Relaxed structures from a DFT study of Si substituting for Ir at the metastable form of the coincidence interface of IrAl(110) with O-terminated α-quartz SiO2(0001)

They can include metastable forms and reference structures, such as a clean host or a free molecule. Learned potentials proposed many of the starting structures, and made any amorphous part.

A periodic cell (Al63Ir62O72Si31), relaxed in r2SCAN with the first 38 atoms held:
228
Lattice="0 8.4671 0 -14.9678 0 0 -0.5957 -0.9874 24.3808" pbc="T T T"
Al -13.239 5.797 0.033
Ir -11.657 3.868 0.146
Al -4.309 5.951 0.081
Ir -5.744 3.912 0.221
Ir -14.895 3.961 0.208
Ir -8.651 4.042 0.193
Ir -2.749 4.044 0.239
Ir -8.664 8.09 0.151
Ir -14.698 8.233 0.214
Ir -11.919 8.235 0.2
Ir -2.847 8.153 0.22
Ir -5.692 8.268 0.215
Si -12.256 1.557 21.5
Si -9.775 5.786 21.554
Si -14.774 5.717 21.72
Si -7.332 1.705 21.752
Si -2.222 1.683 21.795
Si -4.748 5.97 21.777
O -13.635 0.93 21.986
O -1.036 4.882 22.315
O -11.019 5.281 22.415
O -5.954 1.797 22.627
O -8.52 5.962 22.594
O -3.39 6.124 22.657
O -8.517 1.455 22.835
O -11.308 1.643 22.833
O -3.344 1.231 22.923
O -0.981 1.627 22.895
O -5.862 5.511 22.922
O -13.757 5.891 22.994
Al -14.227 0.885 23.607
Al -2.142 5.131 23.638
Al -4.931 0.855 23.801
Al -7.631 5.021 23.814
Al -10.921 5.033 24.148
Al -10.831 0.613 24.221
Al -1.972 0.691 24.34
Al -7.91 0.736 24.374
Al -13.24 3.766 2.09
Al -10.238 3.794 2.133
Al -10.266 8.017 2.073
Al -1.274 8.021 2.146
Ir -14.772 1.714 2.199
Ir -11.744 1.673 2.183
Ir -8.775 1.665 2.153
Ir -5.777 1.69 2.219
Ir -2.788 1.68 2.196
Al -7.261 3.804 2.177
Al -4.27 3.784 2.198
Al -1.304 3.816 2.229
Ir -14.748 5.909 2.186
Ir -11.764 5.905 2.154
Ir -8.777 5.92 2.182
Ir -5.781 5.916 2.202
Ir -2.772 5.939 2.244
Al -13.279 8.044 2.211
Al -7.257 8.012 2.167
Al -4.28 8.044 2.226
Al -13.256 1.696 4.244
Al -10.279 1.686 4.23
Al -13.271 5.916 4.235
Al -10.261 5.92 4.228
Al -7.27 1.688 4.254
Al -4.276 1.691 4.284
Al -1.293 1.694 4.256
Ir -14.75 3.798 4.304
Ir -11.764 3.807 4.269
Ir -8.773 3.787 4.276
Ir -5.773 3.804 4.312
Ir -2.788 3.806 4.324
Al -7.284 5.922 4.253
Al -4.277 5.927 4.271
Al -1.273 5.927 4.281
Ir -14.766 8.045 4.301
Ir -11.764 8.02 4.274
Ir -8.775 8.042 4.274
Ir -5.779 8.031 4.314
Ir -2.773 8.039 4.327
Ir -8.777 5.908 6.345
Ir -14.761 1.677 6.385
Ir -11.767 1.684 6.352
Ir -8.781 1.692 6.357
Ir -5.772 1.684 6.385
Ir -2.776 1.695 6.397
Al -13.259 3.806 6.403
Al -10.28 3.801 6.403
Al -7.269 3.802 6.401
Al -1.274 3.805 6.423
Ir -14.755 5.926 6.383
Ir -11.772 5.919 6.356
Ir -5.768 5.916 6.382
Ir -2.772 5.915 6.401
Al -13.269 8.036 6.407
Al -10.265 8.04 6.361
Al -7.278 8.04 6.416
Al -4.257 8.043 6.435
Al -4.278 3.804 6.455
Al -1.298 8.042 6.455
Ir -11.776 8.049 8.434
Ir -8.813 8.049 8.422
Al -13.26 1.724 8.487
Al -10.3 1.695 8.507
Al -7.291 1.682 8.481
Ir -14.758 3.821 8.467
Ir -11.767 3.82 8.469
Ir -8.748 3.821 8.485
Ir -5.817 3.816 8.513
Ir -2.75 3.812 8.507
Al -13.301 5.901 8.543
Al -10.273 5.934 8.46
Al -4.251 5.941 8.527
Al -7.288 5.954 8.475
Ir -14.723 8.028 8.493
Ir -5.765 8.05 8.461
Ir -2.786 8.058 8.505
Al -4.259 1.693 8.553
Al -1.301 1.673 8.575
Al -1.262 5.951 8.581
Ir -14.738 1.561 10.517
Ir -8.857 1.605 10.505
Ir -5.776 1.662 10.518
Ir -11.784 5.983 10.503
Ir -8.778 6.017 10.492
Ir -5.822 5.965 10.483
Si -13.168 -0.363 10.552
Al -7.298 -0.375 10.637
Ir -11.773 1.67 10.563
Al -10.226 3.884 10.641
Ir -2.74 6.031 10.592
Ir -2.841 1.659 10.69
Al -4.263 3.901 10.672
Ir -14.732 6.138 10.721
Ir -7.333 3.754 10.884
Ir -1.144 3.833 10.91
Al -13.391 3.672 11.175
Al -10.282 7.893 11.243
Al -4.404 7.867 11.292
Al -1.366 -0.351 11.387
Al -7.246 5.759 12.522
Al -4.546 1.629 12.629
Al -10.176 1.677 12.592
Al -12.867 5.883 12.644
Al -1.873 5.254 12.82
Al -1.118 2.238 12.854
O -13.105 4.129 13.028
O -10.42 -0.062 13.057
O -4.806 -0.104 13.126
O -1.115 0.3 13.132
O -7.574 4.114 13.099
O -2.273 3.736 13.734
O -6.866 6.799 13.823
O -9.613 2.573 13.926
O -2 6.496 14.027
O -12.254 6.72 13.999
O -14.848 2.453 14.075
O -4.533 2.511 14.081
Si -5.851 -0.562 14.347
Si -13.8 3.582 14.446
Si -8.51 3.65 14.357
Si -11.211 7.854 14.412
Si -1.345 7.871 14.516
Si -3.517 3.514 14.786
O -6.687 0.722 14.864
O -9.267 4.967 14.917
O -11.987 0.658 15.021
O -14.514 4.921 15.028
O -4.296 4.875 15.147
O -2.258 0.414 15.393
O -12.667 3.106 15.502
O -7.509 3.126 15.516
O -10.082 7.374 15.461
O -15.033 7.458 15.451
O -4.964 7.379 15.586
Si -6.969 1.727 16.102
O -2.832 2.914 16.116
Si -9.521 6.007 16.121
Si -12.108 1.751 16.203
Si -14.582 6.066 16.173
Si -4.524 6 16.284
Si -2.238 1.492 16.595
O -10.656 1.976 16.872
O -5.609 1.967 16.948
O -13.139 6.262 16.859
O -8.145 6.283 16.919
O -8.116 1.138 17.081
O -0.751 1.727 17.139
O -10.631 5.434 17.145
O -3.154 6.262 17.073
O -13.139 1.237 17.344
O -5.647 5.534 17.346
O -0.658 5.578 17.322
O -3.23 0.979 17.757
Si -9.51 1.388 17.856
Si -12.032 5.702 17.898
Si -7.103 5.71 18.011
Si -2.05 5.762 18.122
Si -14.514 1.428 18.163
Si -4.703 1.48 18.192
O -9.941 -0.042 18.469
O -12.489 4.295 18.538
O -7.562 4.266 18.56
O -5.406 0.218 18.881
O -2.54 4.402 18.859
O -14.864 0.087 18.995
O -9.323 2.428 19.079
O -11.873 6.79 19.079
O -14.407 2.658 19.202
O -4.54 2.692 19.249
O -7.045 6.707 19.291
O -1.911 6.884 19.266
Si -10.861 -0.578 19.687
Si -8.481 3.633 19.726
Si -13.35 3.738 19.784
Si -3.554 3.76 19.938
Si -6.256 -0.551 19.994
Si -0.966 -0.533 20.03
O -11.647 0.67 20.305
O -9.446 4.747 20.352
O -14.147 4.966 20.448
O -4.51 4.867 20.633
O -7.271 0.458 20.722
O -1.946 0.599 20.657
O -12.415 3.05 20.895
O -7.535 3.071 20.922
O -9.984 7.23 20.86
O -2.674 3.042 21.1
O -5.218 7.353 21.114
O -15.195 7.196 21.245

A periodic cell (Al63Ir62O72Si31), relaxed in r2SCAN with the first 38 atoms held:
228
Lattice="0 8.4671 0 -14.9678 0 0 -0.5957 -0.9874 24.3808" pbc="T T T"
Al -13.239 5.797 0.033
Ir -11.657 3.868 0.146
Al -4.309 5.951 0.081
Ir -5.744 3.912 0.221
Ir -14.895 3.961 0.208
Ir -8.651 4.042 0.193
Ir -2.749 4.044 0.239
Ir -8.664 8.09 0.151
Ir -14.698 8.233 0.214
Ir -11.919 8.235 0.2
Ir -2.847 8.153 0.22
Ir -5.692 8.268 0.215
Si -12.256 1.557 21.5
Si -9.775 5.786 21.554
Si -14.774 5.717 21.72
Si -7.332 1.705 21.752
Si -2.222 1.683 21.795
Si -4.748 5.97 21.777
O -13.635 0.93 21.986
O -1.036 4.882 22.315
O -11.019 5.281 22.415
O -5.954 1.797 22.627
O -8.52 5.962 22.594
O -3.39 6.124 22.657
O -8.517 1.455 22.835
O -11.308 1.643 22.833
O -3.344 1.231 22.923
O -0.981 1.627 22.895
O -5.862 5.511 22.922
O -13.757 5.891 22.994
Al -14.227 0.885 23.607
Al -2.142 5.131 23.638
Al -4.931 0.855 23.801
Al -7.631 5.021 23.814
Al -10.921 5.033 24.148
Al -10.831 0.613 24.221
Al -1.972 0.691 24.34
Al -7.91 0.736 24.374
Al -13.24 3.762 2.088
Al -10.24 3.789 2.131
Al -10.268 8.014 2.075
Al -1.268 8.019 2.149
Ir -14.768 1.71 2.201
Ir -11.744 1.669 2.182
Ir -8.775 1.661 2.153
Ir -5.776 1.687 2.215
Ir -2.782 1.676 2.193
Al -7.26 3.8 2.172
Al -4.265 3.778 2.193
Al -1.297 3.812 2.226
Ir -14.745 5.905 2.188
Ir -11.763 5.901 2.155
Ir -8.778 5.915 2.182
Ir -5.779 5.912 2.2
Ir -2.766 5.936 2.24
Al -13.278 8.04 2.215
Al -7.258 8.008 2.169
Al -4.276 8.04 2.226
Al -13.253 1.685 4.25
Al -10.283 1.674 4.228
Al -7.269 1.675 4.249
Al -13.268 5.914 4.238
Al -10.261 5.916 4.23
Al -7.282 5.92 4.249
Al -4.266 1.681 4.273
Al -1.284 1.685 4.259
Ir -14.743 3.792 4.304
Ir -11.765 3.8 4.266
Ir -8.77 3.778 4.271
Ir -5.77 3.798 4.301
Ir -2.779 3.8 4.312
Al -4.271 5.924 4.264
Al -1.266 5.925 4.281
Ir -14.761 8.04 4.308
Ir -11.76 8.012 4.279
Ir -8.777 8.035 4.278
Ir -5.775 8.024 4.309
Ir -2.767 8.032 4.326
Ir -8.769 5.9 6.346
Ir -14.754 1.668 6.394
Ir -11.761 1.668 6.354
Ir -8.782 1.676 6.354
Ir -5.761 1.671 6.371
Ir -2.771 1.685 6.389
Al -13.264 3.794 6.413
Al -10.287 3.788 6.373
Al -7.261 3.791 6.377
Al -4.262 3.795 6.415
Al -1.255 3.794 6.417
Ir -14.751 5.92 6.383
Ir -11.768 5.907 6.355
Ir -5.766 5.91 6.375
Ir -2.772 5.904 6.39
Al -13.263 8.026 6.437
Al -10.279 8.026 6.394
Al -7.276 8.027 6.413
Al -4.253 8.031 6.432
Al -1.287 8.035 6.47
Al -7.271 1.655 8.431
Ir -11.733 3.789 8.431
Ir -8.747 3.792 8.43
Ir -5.78 3.797 8.45
Al -10.249 5.919 8.447
Al -13.228 1.7 8.496
Al -10.289 1.669 8.529
Ir -14.765 3.809 8.482
Ir -2.759 3.797 8.472
Al -13.292 5.894 8.534
Al -7.277 5.936 8.473
Al -4.261 5.927 8.539
Al -1.277 5.941 8.543
Ir -14.733 8.026 8.528
Ir -11.759 8.021 8.482
Ir -8.783 8.035 8.455
Ir -5.774 8.028 8.478
Ir -2.806 8.041 8.499
Al -4.262 1.675 8.556
Al -1.302 1.666 8.569
Ir -14.698 1.664 10.494
Ir -8.752 1.726 10.502
Ir -5.817 1.751 10.518
Ir -11.727 5.806 10.455
Ir -5.854 5.822 10.525
Ir -8.749 5.88 10.501
Ir -11.722 1.729 10.593
Si -7.297 3.723 10.556
Ir -14.793 5.937 10.625
Ir -2.758 6.05 10.584
Al -7.312 -0.399 10.657
Ir -2.88 1.557 10.68
Al -10.267 3.817 10.675
Al -4.106 3.863 10.667
Ir -13.238 -0.434 10.842
Ir -1.226 3.768 10.895
Al -13.298 3.731 11.204
Al -10.45 7.872 11.16
Al -1.156 -0.366 11.339
Al -4.431 7.822 11.303
Al -9.986 1.637 12.61
Al -4.571 1.625 12.622
Al -7.222 5.731 12.588
Al -12.867 6.046 12.59
Al -1.927 5.245 12.803
Al -1.111 2.237 12.872
O -10.366 -0.083 13.015
O -13.136 4.263 13.017
O -4.845 -0.099 13.12
O -1.08 0.31 13.112
O -7.597 4.197 13.251
O -2.267 3.739 13.754
O -6.952 6.9 13.805
O -14.801 2.495 14.031
O -9.551 2.536 13.98
O -1.992 6.509 13.992
O -12.185 6.71 14.014
O -4.533 2.523 14.064
Si -5.894 -0.521 14.356
Si -13.776 3.641 14.429
Si -11.161 7.87 14.394
Si -1.342 -0.586 14.493
Si -8.525 3.682 14.455
Si -3.527 3.518 14.79
O -6.682 0.785 14.883
O -11.945 0.681 14.981
O -9.389 4.925 15.025
O -14.524 4.928 15.07
O -4.301 4.886 15.14
O -2.264 0.436 15.354
O -15.047 7.47 15.449
O -12.631 3.132 15.46
O -10.04 7.412 15.463
O -7.54 3.162 15.635
O -5.007 7.375 15.576
O -2.858 2.913 16.125
Si -6.983 1.748 16.151
Si -12.094 1.77 16.166
Si -9.543 6.041 16.166
Si -14.596 6.088 16.192
Si -4.543 6.006 16.281
Si -2.249 1.49 16.582
O -10.656 1.981 16.875
O -13.162 6.302 16.889
O -8.138 6.289 16.926
O -5.612 1.975 16.983
O -8.116 1.106 17.113
O -0.762 1.728 17.122
O -3.171 6.282 17.066
O -10.642 5.539 17.231
O -13.15 1.252 17.288
O -0.679 5.604 17.335
O -5.65 5.527 17.352
O -3.233 0.957 17.742
Si -9.523 1.376 17.862
Si -12.068 5.744 17.941
Si -7.107 5.704 18.017
Si -14.513 1.426 18.133
Si -2.074 5.781 18.125
Si -4.695 1.466 18.205
O -9.974 -0.055 18.463
O -12.504 4.312 18.541
O -7.569 4.261 18.566
O -5.398 0.2 18.885
O -2.558 4.415 18.857
O -14.867 0.085 18.97
O -9.33 2.416 19.088
O -11.939 6.811 19.144
O -14.399 2.647 19.183
O -4.519 2.666 19.273
O -7.044 6.696 19.303
O -1.933 6.899 19.272
Si -10.876 -0.578 19.699
Si -8.489 3.626 19.729
Si -13.358 3.732 19.781
Si -3.552 3.759 19.946
Si -6.257 -0.557 19.998
Si -0.962 -0.527 20.019
O -11.632 0.688 20.309
O -9.452 4.741 20.357
O -14.163 4.951 20.45
O -4.516 4.861 20.638
O -7.27 0.458 20.723
O -1.934 0.608 20.653
O -12.424 3.05 20.896
O -7.538 3.07 20.924
O -9.982 7.23 20.86
O -2.664 3.051 21.108
O -5.217 7.355 21.122
O -15.188 7.195 21.23

A periodic cell (Al63Ir62O72Si31), relaxed in r2SCAN with the first 38 atoms held:
228
Lattice="0 8.4671 0 -14.9678 0 0 -0.5957 -0.9874 24.3808" pbc="T T T"
Al -13.239 5.797 0.033
Ir -11.657 3.868 0.146
Al -4.309 5.951 0.081
Ir -5.744 3.912 0.221
Ir -14.895 3.961 0.208
Ir -8.651 4.042 0.193
Ir -2.749 4.044 0.239
Ir -8.664 8.09 0.151
Ir -14.698 8.233 0.214
Ir -11.919 8.235 0.2
Ir -2.847 8.153 0.22
Ir -5.692 8.268 0.215
Si -12.256 1.557 21.5
Si -9.775 5.786 21.554
Si -14.774 5.717 21.72
Si -7.332 1.705 21.752
Si -2.222 1.683 21.795
Si -4.748 5.97 21.777
O -13.635 0.93 21.986
O -1.036 4.882 22.315
O -11.019 5.281 22.415
O -5.954 1.797 22.627
O -8.52 5.962 22.594
O -3.39 6.124 22.657
O -8.517 1.455 22.835
O -11.308 1.643 22.833
O -3.344 1.231 22.923
O -0.981 1.627 22.895
O -5.862 5.511 22.922
O -13.757 5.891 22.994
Al -14.227 0.885 23.607
Al -2.142 5.131 23.638
Al -4.931 0.855 23.801
Al -7.631 5.021 23.814
Al -10.921 5.033 24.148
Al -10.831 0.613 24.221
Al -1.972 0.691 24.34
Al -7.91 0.736 24.374
Al -13.238 3.76 2.088
Al -10.235 3.788 2.131
Al -10.264 8.012 2.076
Al -1.27 8.018 2.15
Ir -14.769 1.71 2.199
Ir -11.74 1.668 2.182
Ir -8.771 1.659 2.154
Ir -5.773 1.685 2.218
Ir -2.782 1.677 2.2
Al -7.259 3.799 2.174
Al -4.267 3.778 2.196
Al -1.3 3.811 2.228
Ir -14.745 5.904 2.188
Ir -11.761 5.9 2.153
Ir -8.775 5.916 2.181
Ir -5.778 5.913 2.201
Ir -2.768 5.935 2.247
Al -13.276 8.04 2.214
Al -7.257 8.007 2.17
Al -4.275 8.04 2.228
Al -13.25 1.683 4.243
Al -10.272 1.673 4.231
Al -13.263 5.911 4.233
Al -10.255 5.914 4.228
Al -7.265 1.677 4.255
Al -4.272 1.681 4.284
Al -1.284 1.684 4.261
Ir -14.744 3.79 4.302
Ir -11.758 3.797 4.264
Ir -8.766 3.777 4.272
Ir -5.77 3.798 4.305
Ir -2.783 3.798 4.325
Al -7.281 5.918 4.251
Al -4.274 5.922 4.269
Al -1.266 5.924 4.283
Ir -14.76 8.038 4.306
Ir -11.756 8.01 4.277
Ir -8.772 8.033 4.28
Ir -5.772 8.024 4.314
Ir -2.766 8.032 4.338
Ir -11.756 1.665 6.346
Ir -8.768 5.896 6.344
Ir -14.751 1.671 6.384
Ir -8.77 1.676 6.357
Ir -5.763 1.673 6.386
Ir -2.774 1.692 6.412
Al -13.242 3.79 6.394
Al -10.264 3.784 6.391
Al -7.261 3.788 6.393
Al -4.293 3.793 6.432
Al -1.268 3.794 6.418
Ir -14.745 5.915 6.379
Ir -11.762 5.902 6.351
Ir -5.763 5.909 6.379
Ir -2.771 5.901 6.408
Al -13.253 8.025 6.428
Al -10.276 8.025 6.394
Al -7.268 8.031 6.418
Al -4.249 8.035 6.442
Al -1.279 8.035 6.469
Ir -11.728 3.779 8.431
Ir -8.785 8.035 8.425
Al -13.22 1.703 8.493
Al -10.283 1.668 8.505
Al -7.26 1.672 8.492
Ir -14.773 3.796 8.452
Ir -8.722 3.801 8.473
Ir -5.797 3.806 8.507
Ir -2.771 3.8 8.518
Al -13.272 5.891 8.524
Al -10.261 5.918 8.452
Al -7.278 5.937 8.476
Al -4.26 5.935 8.534
Al -1.243 5.962 8.534
Ir -14.723 8.046 8.524
Ir -11.774 8.025 8.484
Ir -5.744 8.038 8.472
Ir -2.769 8.041 8.536
Al -1.289 1.648 8.551
Al -4.244 1.673 8.581
Ir -8.824 1.567 10.508
Ir -5.733 1.638 10.544
Ir -14.722 1.796 10.526
Si -1.282 3.81 10.517
Ir -11.757 5.779 10.475
Ir -8.774 6.029 10.489
Ir -5.828 5.965 10.489
Ir -11.732 1.695 10.585
Ir -14.716 5.729 10.597
Ir -2.719 5.931 10.607
Al -7.282 -0.392 10.654
Al -10.125 3.836 10.655
Al -4.376 3.871 10.708
Ir -2.736 1.771 10.752
Ir -7.355 3.744 10.896
Ir -13.232 8.018 10.895
Al -10.472 7.843 11.229
Al -1.004 7.96 11.206
Al -13.118 3.666 11.304
Al -4.361 7.861 11.263
Al -7.23 5.758 12.532
Al -10.113 1.626 12.6
Al -12.952 6.038 12.603
Al -4.437 1.625 12.668
Al -0.805 1.785 12.721
Al -2.405 5.537 12.913
O -10.412 -0.098 13.062
O -4.775 -0.108 13.123
O -0.891 0.014 13.101
O -7.574 4.119 13.108
O -13.18 4.239 13.081
O -2.495 3.984 13.628
O -6.846 6.814 13.818
O -9.608 2.569 13.924
O -14.937 2.503 14.041
O -12.246 6.692 14.027
O -4.54 2.48 14.136
O -2.292 6.637 14.214
Si -5.841 -0.536 14.344
Si -8.519 3.659 14.362
Si -11.22 7.844 14.421
Si -13.88 3.621 14.461
Si -1.373 -0.588 14.57
O -6.698 0.742 14.845
Si -3.583 3.596 14.759
O -9.281 4.977 14.913
O -12.002 0.658 15.009
O -14.617 4.901 15.114
O -4.468 4.887 15.172
O -2.158 0.648 15.252
O -12.744 3.085 15.49
O -7.524 3.143 15.526
O -10.093 7.385 15.485
O -15.13 7.421 15.556
O -4.977 7.427 15.612
Si -6.991 1.733 16.093
O -2.788 3.075 16.071
Si -9.537 6.009 16.126
Si -12.147 1.747 16.193
Si -14.631 6.039 16.259
Si -4.562 6.034 16.303
Si -2.215 1.643 16.53
O -10.698 1.985 16.87
O -13.165 6.25 16.884
O -8.163 6.278 16.93
O -8.154 1.135 17.048
O -5.649 1.975 16.964
O -3.154 6.244 17.05
O -0.749 1.837 17.143
O -10.65 5.425 17.141
O -13.169 1.215 17.335
O -5.651 5.605 17.412
O -0.665 5.557 17.44
O -3.231 1.045 17.636
Si -9.538 1.393 17.84
Si -12.043 5.691 17.908
Si -7.125 5.73 18.036
Si -14.538 1.432 18.162
Si -4.7 1.467 18.163
Si -2.099 5.75 18.151
O -9.961 -0.035 18.463
O -12.5 4.279 18.541
O -7.56 4.276 18.576
O -5.355 0.17 18.847
O -14.945 0.073 18.939
O -2.598 4.384 18.863
O -9.328 2.435 19.061
O -11.873 6.777 19.089
O -14.39 2.619 19.245
O -4.547 2.639 19.271
O -7.087 6.732 19.313
O -1.995 6.875 19.301
Si -10.865 -0.581 19.687
Si -8.49 3.633 19.727
Si -13.347 3.725 19.797
Si -6.237 -0.546 19.978
Si -1.005 -0.546 20.017
Si -3.588 3.735 19.954
O -11.655 0.665 20.305
O -9.459 4.746 20.35
O -14.144 4.952 20.458
O -7.237 0.486 20.697
O -1.958 0.6 20.657
O -4.541 4.843 20.65
O -12.397 3.054 20.906
O -7.555 3.074 20.932
O -9.982 7.232 20.861
O -2.681 3.045 21.111
O -5.21 7.35 21.106
O -15.195 7.189 21.214

A periodic cell (Al63Ir62O72Si31), relaxed in r2SCAN with the first 38 atoms held:
228
Lattice="0 8.4671 0 -14.9678 0 0 -0.5957 -0.9874 24.3808" pbc="T T T"
Al -13.239 5.797 0.033
Ir -11.657 3.868 0.146
Al -4.309 5.951 0.081
Ir -5.744 3.912 0.221
Ir -14.895 3.961 0.208
Ir -8.651 4.042 0.193
Ir -2.749 4.044 0.239
Ir -8.664 8.09 0.151
Ir -14.698 8.233 0.214
Ir -11.919 8.235 0.2
Ir -2.847 8.153 0.22
Ir -5.692 8.268 0.215
Si -12.256 1.557 21.5
Si -9.775 5.786 21.554
Si -14.774 5.717 21.72
Si -7.332 1.705 21.752
Si -2.222 1.683 21.795
Si -4.748 5.97 21.777
O -13.635 0.93 21.986
O -1.036 4.882 22.315
O -11.019 5.281 22.415
O -5.954 1.797 22.627
O -8.52 5.962 22.594
O -3.39 6.124 22.657
O -8.517 1.455 22.835
O -11.308 1.643 22.833
O -3.344 1.231 22.923
O -0.981 1.627 22.895
O -5.862 5.511 22.922
O -13.757 5.891 22.994
Al -14.227 0.885 23.607
Al -2.142 5.131 23.638
Al -4.931 0.855 23.801
Al -7.631 5.021 23.814
Al -10.921 5.033 24.148
Al -10.831 0.613 24.221
Al -1.972 0.691 24.34
Al -7.91 0.736 24.374
Al -13.242 3.766 2.097
Al -10.244 3.794 2.136
Al -10.269 8.019 2.072
Al -1.272 8.022 2.149
Ir -14.77 1.712 2.208
Ir -11.748 1.673 2.19
Ir -8.78 1.666 2.151
Ir -5.775 1.69 2.215
Ir -2.78 1.68 2.198
Al -7.263 3.803 2.174
Al -4.264 3.781 2.196
Al -1.297 3.815 2.235
Ir -14.748 5.909 2.194
Ir -11.77 5.904 2.158
Ir -8.784 5.92 2.177
Ir -5.776 5.916 2.194
Ir -2.764 5.937 2.245
Al -13.283 8.046 2.214
Al -7.257 8.013 2.163
Al -4.273 8.044 2.225
Al -10.286 1.692 4.233
Al -7.274 1.687 4.244
Al -13.28 5.916 4.244
Al -10.272 5.92 4.226
Al -7.275 5.922 4.222
Al -13.259 1.703 4.26
Al -4.268 1.687 4.276
Al -1.287 1.695 4.269
Ir -14.745 3.798 4.322
Ir -11.771 3.812 4.287
Ir -8.777 3.785 4.273
Ir -5.77 3.801 4.3
Ir -2.783 3.803 4.325
Al -4.271 5.926 4.264
Al -1.265 5.926 4.296
Ir -14.765 8.049 4.318
Ir -11.772 8.022 4.283
Ir -8.78 8.045 4.265
Ir -5.776 8.031 4.304
Ir -2.763 8.037 4.332
Ir -8.751 5.909 6.297
Al -10.266 8.055 6.349
Ir -14.754 1.697 6.417
Ir -11.77 1.719 6.375
Ir -8.786 1.693 6.358
Ir -5.769 1.677 6.371
Ir -2.775 1.688 6.4
Al -10.303 3.809 6.426
Al -7.262 3.794 6.375
Al -4.284 3.799 6.437
Al -1.267 3.808 6.437
Ir -14.749 5.919 6.409
Ir -11.793 5.92 6.37
Ir -5.771 5.914 6.365
Ir -2.775 5.91 6.399
Al -13.29 8.044 6.428
Al -7.274 8.041 6.396
Al -4.254 8.035 6.427
Al -13.249 3.82 6.476
Al -1.288 8.039 6.488
Al -10.199 5.987 8.283
Ir -8.791 8.044 8.417
Ir -11.752 8.12 8.381
Al -13.269 1.747 8.542
Al -10.294 1.724 8.524
Al -7.283 1.68 8.451
Al -4.286 1.683 8.541
Ir -8.743 3.82 8.458
Ir -5.833 3.807 8.504
Ir -2.776 3.801 8.488
Ir -14.761 3.865 8.541
Al -7.296 5.946 8.463
Al -4.283 5.927 8.499
Ir -14.744 8.031 8.526
Ir -5.776 8.036 8.454
Ir -2.818 8.043 8.516
Al -1.315 1.685 8.578
Al -1.304 5.964 8.581
Ir -11.758 4.006 8.704
Al -13.34 5.984 8.693
Ir -14.788 1.462 10.522
Ir -8.784 1.509 10.512
Ir -5.814 1.634 10.516
Si -11.312 5.811 10.494
Ir -5.859 5.926 10.474
Ir -8.929 5.983 10.475
Ir -11.767 1.654 10.566
Ir -2.853 5.959 10.58
Al -7.276 8.014 10.625
Ir -2.906 1.568 10.668
Al -10.007 3.627 10.672
Al -4.299 3.841 10.666
Ir -15.007 6.043 10.836
Ir -12.819 7.489 10.761
Ir -7.309 3.741 10.902
Ir -1.289 3.704 10.89
Al -13.582 3.52 11.171
Al -10.287 8.005 11.232
Al -4.443 7.825 11.297
Al -1.426 -0.383 11.42
Al -7.29 5.765 12.509
Al -4.574 1.596 12.617
Al -10.071 1.662 12.63
Al -13.226 6.03 12.716
Al -1.853 5.266 12.791
Al -1.096 2.203 12.868
O -13.102 4.195 12.891
O -10.369 -0.067 13.077
O -4.837 -0.129 13.126
O -7.585 4.129 13.114
O -1.191 0.319 13.174
O -2.214 3.738 13.742
O -6.934 6.824 13.805
O -14.77 2.471 14.02
O -4.489 2.505 14.046
O -9.575 2.558 13.983
O -2.038 6.485 14.031
O -12.22 6.665 13.969
Si -5.889 -0.572 14.344
Si -13.72 3.605 14.354
Si -8.489 3.661 14.391
Si -11.212 7.829 14.393
Si -1.391 7.854 14.537
Si -3.483 3.507 14.767
O -6.685 0.736 14.866
O -14.42 4.97 14.921
O -9.264 4.967 14.941
O -12.007 0.628 14.998
O -4.283 4.855 15.137
O -12.584 3.121 15.4
O -15.035 7.447 15.418
O -2.291 0.362 15.457
O -7.47 3.149 15.537
O -10.095 7.371 15.468
O -5.005 7.343 15.574
Si -6.955 1.735 16.112
O -2.825 2.894 16.105
Si -9.522 6.016 16.134
Si -14.571 6.057 16.133
Si -12.09 1.757 16.151
Si -4.533 5.976 16.273
Si -2.246 1.48 16.618
O -10.643 1.962 16.835
O -5.59 1.959 16.949
O -13.149 6.254 16.856
O -8.143 6.296 16.927
O -8.105 1.147 17.085
O -0.75 1.717 17.131
O -3.167 6.259 17.065
O -10.63 5.442 17.158
O -0.677 5.522 17.23
O -13.14 1.301 17.297
O -5.65 5.506 17.339
O -3.222 0.996 17.802
Si -9.511 1.389 17.844
Si -12.034 5.711 17.901
Si -7.1 5.705 18.01
Si -14.501 1.45 18.149
Si -2.036 5.755 18.085
Si -4.702 1.491 18.211
O -9.94 -0.038 18.464
O -12.483 4.303 18.541
O -7.572 4.264 18.556
O -5.409 0.232 18.898
O -2.526 4.413 18.857
O -14.819 0.114 19.003
O -9.342 2.437 19.063
O -11.887 6.81 19.069
O -14.41 2.683 19.184
O -1.843 6.9 19.198
O -4.548 2.716 19.25
O -7.03 6.701 19.29
Si -10.861 -0.572 19.683
Si -8.49 3.63 19.721
Si -13.348 3.745 19.784
Si -3.545 3.771 19.935
Si -6.257 -0.552 20.002
Si -0.938 -0.519 20.015
O -11.642 0.676 20.303
O -9.45 4.744 20.354
O -14.143 4.973 20.446
O -4.499 4.879 20.627
O -7.279 0.45 20.73
O -1.933 0.597 20.654
O -12.419 3.049 20.892
O -7.54 3.062 20.91
O -9.986 7.226 20.852
O -2.671 3.041 21.092
O -5.216 7.356 21.12
O -15.194 7.194 21.236
